Relaxed surfaces of Hf4Pt2In5 (P2/m)

Miller indices refer to the conventional cell with roughly a = 7.6 Å, b = 3.3 Å, c = 9.3 Å, beta = 94.2°. A slab's termination, or an adsorbate's site, needn't be the most stable one. Unless it was free, the lattice is the bulk crystal's, which may come from another functional.

A (100) slab (8 Hf, 10 In and 4 Pt atoms), relaxed in r2SCAN with the first 7 atoms held:
22
Lattice="3.3071 0 0 0 9.2853 0 0 0 28.2302" pbc="T T F"
In 1.654 3.044 12.659
In 1.654 0 12.921
In 1.654 6.241 13.184
Hf 0 4.156 15.047
Hf 0 8.118 15.244
In 1.654 1.451 15.518
Pt 1.654 6.126 16.082
In 1.654 0.926 7.509
Hf 0 3.569 7.71
Hf 0 7.675 7.976
Pt 1.654 5.604 8.479
Pt 1.654 3.074 9.779
Hf 0 1.051 10.478
In 1.654 7.734 10.464
Hf 0 5.094 10.821
Pt 1.654 3.636 17.235
In 1.654 8.372 17.89
Hf 0 1.703 18.311
Hf 0 5.607 18.353
In 1.654 3.633 20.109
In 1.654 0.48 20.649
In 1.654 6.83 20.683

A (100) slab (16 Hf, 20 In and 8 Pt atoms), relaxed in r2SCAN with the first 20 atoms held:
44
Lattice="3.3071 0 0 0 18.5705 0 0 0 30.0933" pbc="T T F"
Pt 1.654 3.664 12.148
Pt 1.654 12.949 12.148
In 1.654 8.339 12.712
In 1.654 17.625 12.712
Hf 0 1.671 12.987
Hf 0 10.957 12.987
Hf 0 5.634 13.184
Hf 0 14.919 13.184
In 1.654 3.549 15.047
In 1.654 12.834 15.047
In 1.654 0.505 15.309
In 1.654 9.79 15.309
In 1.654 6.745 15.571
In 1.654 16.031 15.571
Hf 0 4.66 17.434
Hf 0 13.946 17.434
Hf 0 8.623 17.631
Hf 0 17.908 17.631
In 1.654 1.955 17.905
In 1.654 11.24 17.905
In 1.654 9.278 7.49
In 1.654 2.916 7.561
In 1.654 18.535 7.594
In 1.654 6.176 8.139
In 1.654 15.293 8.119
Hf 0 4.163 9.884
Hf 0 13.42 9.93
Hf 0 17.36 9.931
Hf 0 8.127 9.985
In 1.654 10.777 10.194
In 1.654 1.399 10.345
Pt 1.654 6.165 10.985
Pt 1.654 15.425 10.987
Pt 1.654 6.658 18.459
Pt 1.654 15.955 18.482
Pt 1.654 13.443 19.598
Pt 1.654 4.171 19.803
Hf 0 2.141 20.383
Hf 0 6.215 20.544
Hf 0 11.465 20.53
In 1.654 8.879 20.606
In 1.654 18.131 20.59
Hf 0 15.463 20.67
In 1.654 13.423 22.435

A (10-1) slab (8 Hf, 10 In and 4 Pt atoms), relaxed in r2SCAN:
22
Lattice="3.3071 0 0 0 11.5781 0 0 0 27.3269" pbc="T T F"
In 1.654 4.09 7.556
In 1.654 8.821 8.692
Hf 0 6.307 9.026
Hf 0 2.531 9.667
In 1.654 0.012 10.075
Pt 1.654 4.513 10.438
Pt 1.654 7.172 11.108
Hf 0 9.282 11.435
In 1.654 2.401 12.36
Hf 0 5.33 12.484
In 1.654 10.913 13.446
In 1.654 7.707 13.881
Hf 0 1.712 14.843
In 1.654 4.641 14.967
Hf 0 9.338 15.892
Pt 1.654 11.448 16.219
Pt 1.654 2.529 16.889
In 1.654 7.03 17.252
Hf 0 4.511 17.66
Hf 0 0.735 18.301
In 1.654 9.799 18.635
In 1.654 2.952 19.77

A (001) slab (8 Hf, 10 In and 4 Pt atoms), relaxed in r2SCAN with the first 10 atoms held:
22
Lattice="3.3071 0 0 0 7.5635 0 0 0 32.2551" pbc="T T F"
Hf 0 1.778 12.76
Pt 1.654 4.001 13.401
In 1.654 6.886 13.71
Hf 0 4.705 15.445
In 1.654 2.068 15.49
In 1.654 6.944 16.765
In 1.654 4.256 18.039
Hf 0 1.62 18.084
In 1.654 7.003 19.82
Pt 1.654 2.324 20.128
In 1.654 7.202 7.678
In 1.654 4.354 8.11
Hf 0 1.959 8.942
In 1.654 7.509 10.657
Pt 1.654 2.907 10.849
Hf 0 5.096 11.451
Hf 0 4.572 20.771
Hf 0 1.169 22.075
Pt 1.654 3.42 22.612
In 1.654 6.382 23.352
Hf 0 4.047 24.551
In 1.654 1.554 24.916

A (20-1) slab (12 Hf, 15 In and 6 Pt atoms), relaxed in r2SCAN with the first 15 atoms held:
33
Lattice="3.3071 0 0 0 19.5789 0 0 0 27.2924" pbc="T T F"
In 1.654 11.349 11.387
In 1.654 0 12.011
Hf 0 5.552 12.027
Hf 0 14.027 11.994
In 1.654 8.23 12.634
In 1.654 2.91 12.942
Pt 1.654 15.445 13.709
Hf 0 17.607 13.704
Hf 0 10.54 13.897
Pt 1.654 12.702 13.891
In 1.654 5.658 14.658
In 1.654 0.338 14.966
Hf 0 3.016 15.573
In 1.654 8.568 15.59
Hf 0 14.12 15.606
In 1.654 7.862 7.482
In 1.654 2.829 7.814
In 1.654 11.032 8.289
Hf 0 5.459 8.448
In 1.654 13.775 9.352
Hf 0 9.064 9.997
Pt 1.654 6.878 10.188
Hf 0 2.028 10.359
Pt 1.654 4.142 10.361
In 1.654 16.586 11.119
In 1.654 11.658 16.543
In 1.654 16.636 16.475
Pt 1.654 4.405 17.222
Hf 0 6.555 17.231
Hf 0 19.09 17.298
Pt 1.654 1.61 17.589
Hf 0 3.178 19.043
In 1.654 5.776 19.776
